Relaxed surfaces of Ir2Ge2Te3PdAl (P21/c)

Miller indices refer to the conventional cell with roughly a = 19.5 Å, b = 6.4 Å, c = 6.5 Å, beta = 115.6°. A slab's termination, or an adsorbate's site, needn't be the most stable one. Unless it was free, the lattice is the bulk crystal's, which may come from another functional.

A (100) slab (4 Al, 8 Ge, 8 Ir, 4 Pd and 12 Te atoms), relaxed in r2SCAN+rVV10:
36
Lattice="6.4086 0 0 0 6.4979 0 0 0 29.9504" pbc="T T F"
Te 3.953 1.888 7.058
Te 5.66 5.137 7.058
Ir 6.39 1.009 7.94
Ir 3.223 4.258 7.94
Ge 2.241 0.072 8.238
Ge 0.963 3.321 8.238
Ge 5.436 0.364 10.011
Ge 4.177 3.613 10.011
Ir 6.371 2.615 10.406
Ir 3.242 5.864 10.406
Te 2.408 1.826 11.104
Te 0.797 5.075 11.104
Te 5.7 2.32 12.989
Te 3.913 5.569 12.989
Pd 3.172 1.57 13.701
Pd 0.032 4.819 13.701
Al 0.987 0.57 14.147
Al 2.218 3.819 14.147
Al 4.191 0.681 15.803
Al 5.422 3.93 15.803
Pd 3.237 2.93 16.249
Pd 6.376 6.179 16.249
Te 0.709 2.179 16.961
Te 2.495 5.428 16.961
Te 4.001 2.673 18.847
Te 5.612 5.922 18.847
Ir 0.037 1.885 19.545
Ir 3.167 5.134 19.545
Ge 2.231 0.886 19.939
Ge 0.973 4.135 19.939
Ge 5.445 1.179 21.713
Ge 4.168 4.428 21.713
Ir 3.186 0.242 22.011
Ir 0.018 3.491 22.011
Te 2.456 2.612 22.893
Te 0.748 5.861 22.893

A (100) slab with CO added as an adsorbate (4 Al, 1 C, 8 Ge, 8 Ir, 1 O, 4 Pd and 12 Te atoms), relaxed in r2SCAN+rVV10 with the first 18 atoms held:
38
Lattice="6.4086 0 0 0 6.4979 0 0 0 29.9504" pbc="T T F"
Te 3.953 1.888 5.808
Te 5.66 5.137 5.808
Ir 6.39 1.009 6.69
Ir 3.223 4.258 6.69
Ge 2.241 0.072 6.988
Ge 0.963 3.321 6.988
Ge 5.436 0.364 8.761
Ge 4.177 3.613 8.761
Ir 6.371 2.615 9.156
Ir 3.242 5.864 9.156
Te 2.408 1.826 9.854
Te 0.797 5.075 9.854
Te 5.7 2.32 11.739
Te 3.913 5.569 11.739
Pd 3.172 1.57 12.451
Pd 0.032 4.819 12.451
Al 0.987 0.57 12.897
Al 2.218 3.819 12.897
Al 4.211 0.678 14.544
Al 5.425 3.929 14.548
Pd 3.241 2.918 14.996
Pd 6.396 6.172 15.002
Te 0.71 2.185 15.709
Te 2.52 5.418 15.704
Te 4.007 2.629 17.591
Te 5.636 5.875 17.599
Ir 0.042 1.858 18.293
Ir 3.173 5.08 18.284
Ge 2.229 0.84 18.668
Ge 0.984 4.097 18.737
Ge 5.46 1.033 20.418
Ge 4.108 4.336 20.45
Ir 3.191 0.153 20.723
Ir 6.348 3.318 20.907
Te 2.476 2.511 21.616
Te 0.807 5.823 21.595
C 5.834 3.024 22.684
O 5.576 2.885 23.791

A (100) slab (4 Al, 8 Ge, 8 Ir, 4 Pd and 12 Te atoms), relaxed in HSE06+D4 with the first 18 atoms held:
36
Lattice="6.4086 0 0 0 6.4979 0 0 0 29.9504" pbc="T T F"
Te 3.953 1.888 5.808
Te 5.66 5.137 5.808
Ir 6.39 1.009 6.69
Ir 3.223 4.258 6.69
Ge 2.241 0.072 6.988
Ge 0.963 3.321 6.988
Ge 5.436 0.364 8.761
Ge 4.177 3.613 8.761
Ir 6.371 2.615 9.156
Ir 3.242 5.864 9.156
Te 2.408 1.826 9.854
Te 0.797 5.075 9.854
Te 5.7 2.32 11.739
Te 3.913 5.569 11.739
Pd 3.172 1.57 12.451
Pd 0.032 4.819 12.451
Al 0.987 0.57 12.897
Al 2.218 3.819 12.897
Al 4.216 0.66 14.506
Al 5.396 3.908 14.506
Pd 3.223 2.89 14.966
Pd 6.39 6.139 14.966
Te 0.694 2.153 15.609
Te 2.51 5.402 15.609
Te 4.001 2.627 17.505
Te 5.612 5.876 17.505
Ir 0.033 1.84 18.153
Ir 3.172 5.089 18.153
Ge 2.226 0.836 18.54
Ge 0.978 4.085 18.54
Ge 5.443 1.095 20.298
Ge 4.17 4.344 20.298
Ir 3.188 0.153 20.597
Ir 0.016 3.401 20.597
Te 2.447 2.533 21.402
Te 0.757 5.782 21.402

A (100) slab with CO added as an adsorbate (4 Al, 1 C, 8 Ge, 8 Ir, 1 O, 4 Pd and 12 Te atoms), relaxed in HSE06+D4 with the first 18 atoms held:
38
Lattice="6.4086 0 0 0 6.4979 0 0 0 29.9504" pbc="T T F"
Te 3.953 1.888 5.808
Te 5.66 5.137 5.808
Ir 6.39 1.009 6.69
Ir 3.223 4.258 6.69
Ge 2.241 0.072 6.988
Ge 0.963 3.321 6.988
Ge 5.436 0.364 8.761
Ge 4.177 3.613 8.761
Ir 6.371 2.615 9.156
Ir 3.242 5.864 9.156
Te 2.408 1.826 9.854
Te 0.797 5.075 9.854
Te 5.7 2.32 11.739
Te 3.913 5.569 11.739
Pd 3.172 1.57 12.451
Pd 0.032 4.819 12.451
Al 0.987 0.57 12.897
Al 2.218 3.819 12.897
Al 4.23 0.663 14.501
Al 5.406 3.914 14.507
Pd 3.233 2.892 14.963
Pd 6.404 6.148 14.971
Te 0.706 2.17 15.613
Te 2.523 5.402 15.608
Te 4.005 2.589 17.497
Te 5.629 5.837 17.504
Ir 3.173 5.043 18.149
Ir 0.034 1.813 18.156
Ge 2.221 0.796 18.523
Ge 0.984 4.056 18.59
Ge 5.451 0.968 20.261
Ge 4.113 4.263 20.288
Ir 3.188 0.08 20.57
Ir 6.349 3.246 20.738
Te 2.464 2.445 21.397
Te 0.807 5.749 21.372
C 5.833 2.951 22.512
O 5.566 2.807 23.609
